Triclinic V9Te2Se6 from first principles

V9Te2Se6 was built from V9Se8 (P1; itself a constructed crystal) by replacing 25% of the Se by Te in an ordered pattern.

We optimised the atoms and lattice with plane-wave PBEsol in our DFT code. We then ran the hybrid HSE06 (our DFT code) on the result. For comparison we relaxed it with the machine-learned potential MACE-MPA-0.

Computing times, on virtual CPUs of a shared AMD EPYC server
Method | k-points | One run
PBEsol (our DFT code) | 5×5×5 | 2 min on 2 CPUs
r2SCAN (VASP) | 5×5×5 | not given
HSE06 (our DFT code) | 5×5×5 | 4 min on 12 CPUs
MACE-MPA-0 | n/a | under 1 s on 1 CPU
One run is the wall time to compute the 17-atom cell from scratch, at fixed geometry with those k-points, plus any analysis of its bands, orbitals and charges, which differs between methods.

HSE06 tends to make a metal's bands too wide and its moments too large, so a GGA is often nearer to measurement. The density of states is a broadened average over interpolated bands, and can be 20% or more from the value at the Fermi level itself.

Triclinic, P1 (No. 1), with a = 6.712 Å, b = 6.734 Å, c = 6.791 Å, α = 104.0°, β = 90.1°, γ = 104.9°
V (0.985, 0.980, 0.995), (0.000, 0.500, 0.979), (0.224, 0.153, 0.372), (0.226, 0.644, 0.374), (0.632, 0.966, 0.223), (0.866, 0.604, 0.606), (0.855, 0.127, 0.611), (0.930, 0.307, 0.292), (0.928, 0.798, 0.298)
Se (0.154, 0.446, 0.646), (0.264, 0.340, 0.100), (0.263, 0.839, 0.101), (0.601, 0.278, 0.482), (0.610, 0.771, 0.493), (0.718, 0.164, 0.953)
Te (0.180, 0.961, 0.664), (0.670, 0.632, 0.947)

Property | PBEsol | HSE06 | MACE-MPA-0
Formation energy (eV/atom) | −0.611 | n/a | −0.541
Volume per atom (Å³) | 16.89 | n/a | 18.35
Bulk modulus (GPa) | n/a | n/a | 58
Density of states within 0.4 eV of E_F (states/eV per atom) | 0.68 | 0.42 | n/a

It has no band gap in PBEsol, and the states at the Fermi level are mainly V d. It has none in HSE06 either.

At 0 K, MACE-MPA-0 finds no imaginary vibration in a supercell of 68 atoms. Its PBEsol energy of mixing from V9Se8 and V9Te8 in the P1 structure is +19 meV/atom.